Relaxed structures: AgNbO3/NaSbO3 on AgNbO3(001)

Each layer is strained to the substrate's lattice, and an alloy is one ordered cell. In a superlattice, the layers' middles were held while the interfaces relaxed.

Bulk NaSbO3, strained in its (001) plane, started from a⁻a⁻c⁺ tilts (NaSbO3), relaxed in r2SCAN:
{"group": "Pnma", "cell": {"a": 5.555, "b": 7.622, "c": 5.555}, "sites": [["Na", "4c", 0.0325, 0.75, 0.4914], ["O", "4c", 0.0206, 0.25, 0.0892], ["O", "8d", 0.2158, 0.0453, 0.714], ["Sb", "4a", 0, 0, 0]]}

Bulk NaSbO3, strained in its (001) plane, started from a⁻a⁻c⁻ tilts (NaSbO3), relaxed in r2SCAN:
{"group": "C2/c", "cell": {"a": 9.418, "b": 5.555, "c": 5.555, "beta": 126.12}, "sites": [["Na", "4e", 0, 0.2642, 0.75], ["O", "4e", 0, 0.1552, 0.25], ["O", "8f", 0.1999, 0.4982, 0.1982], ["Sb", "4d", 0.25, 0.25, 0.5]]}

A superlattice of the two layers (11 Ag, 13 Na, 11 Nb, 72 O and 13 Sb atoms), relaxed in r2SCAN:
120
Lattice="5.555 0 0 0 5.555 0 0 0 46.4016" pbc="T T T"
Nb 0.013 0.01 0.029
Sb 2.771 2.783 0.024
O 3.984 1.218 0.277
O 4.328 3.995 0.275
O 0.338 0.058 1.981
Ag 5.512 2.669 1.961
O 2.406 2.852 1.969
Ag 2.805 5.457 1.973
O 3.969 1.194 3.707
O 4.377 3.966 3.712
Nb 2.751 2.608 3.932
Nb 0.041 5.385 3.941
O 1.178 1.593 4.18
O 1.614 4.374 4.18
O 3.085 2.723 5.893
Ag 5.522 2.773 5.916
O 5.244 5.507 5.903
Ag 2.812 5.553 5.919
O 1.193 1.581 7.648
O 1.585 4.359 7.648
Nb 0 0 7.866
Nb 2.777 2.777 7.866
O 3.97 1.196 8.083
O 4.362 3.974 8.083
O 0.306 0.053 9.832
Ag 5.553 2.732 9.832
O 2.471 2.831 9.832
Ag 2.779 5.509 9.832
O 3.97 1.196 11.581
O 4.362 3.974 11.581
Nb 0 0 11.799
Nb 2.777 2.777 11.799
O 1.193 1.581 12.016
O 1.585 4.359 12.016
Ag 2.776 0.046 13.765
O 3.084 2.724 13.765
Ag 0.002 2.823 13.765
O 5.249 5.502 13.765
O 1.165 1.606 15.496
O 1.611 4.384 15.509
Nb 2.748 2.622 15.729
Nb 0.025 5.4 15.734
O 3.959 1.192 15.954
O 4.369 3.97 15.962
O 0.315 0.082 17.695
Ag 5.554 2.712 17.698
O 2.45 2.829 17.695
Ag 2.773 5.504 17.696
O 3.946 1.17 19.444
O 4.377 3.965 19.389
Nb 2.796 2.946 19.649
Nb 5.523 0.158 19.659
O 1.224 1.545 19.913
O 1.598 4.361 19.899
Na 2.742 0.224 21.59
O 3.169 2.729 21.603
Ag 0.032 2.9 21.596
O 5.161 5.459 21.606
O 1.201 1.59 23.188
O 1.642 4.411 23.226
Sb 2.795 2.794 23.533
Sb 0.006 5.551 23.529
O 3.968 1.199 23.843
O 4.374 3.986 23.907
O 0.49 0.134 25.438
Na 5.517 2.594 25.447
O 2.29 2.881 25.437
Na 2.822 5.39 25.429
O 3.967 1.201 27
O 4.371 3.977 27.003
Sb 0.001 0.004 27.345
Sb 2.78 2.781 27.345
O 1.189 1.584 27.691
O 1.593 4.362 27.683
Na 2.731 0.181 29.251
O 3.272 2.666 29.252
Na 0.047 2.959 29.252
O 5.062 5.442 29.252
O 1.189 1.579 30.813
O 1.589 4.356 30.813
Sb 0 0 31.158
Sb 2.777 2.777 31.158
O 3.966 1.199 31.503
O 4.366 3.976 31.503
O 0.496 0.115 33.064
Na 5.507 2.597 33.064
O 2.282 2.892 33.064
Na 2.826 5.375 33.064
O 3.966 1.199 34.624
O 4.366 3.976 34.624
Sb 0 0 34.969
Sb 2.777 2.777 34.969
O 1.189 1.579 35.314
O 1.589 4.356 35.314
Na 2.729 0.18 36.875
O 3.273 2.663 36.875
Na 0.048 2.958 36.875
O 5.059 5.44 36.875
O 1.188 1.579 38.437
O 1.589 4.357 38.435
Sb 0 0 38.779
Sb 2.778 2.778 38.782
O 3.966 1.199 39.127
O 4.367 3.977 39.127
O 0.495 0.112 40.685
Na 5.509 2.6 40.692
O 2.285 2.896 40.688
Na 2.824 5.374 40.689
O 3.96 1.194 42.256
O 4.37 3.969 42.265
Sb 2.775 2.775 42.597
Sb 0.001 5.554 42.588
O 1.186 1.585 42.933
O 1.592 4.36 42.942
Na 2.758 0.151 44.514
O 3.248 2.676 44.507
Na 0.034 2.932 44.513
O 5.15 5.493 44.501
O 1.239 1.532 46.134
O 1.531 4.303 46.125
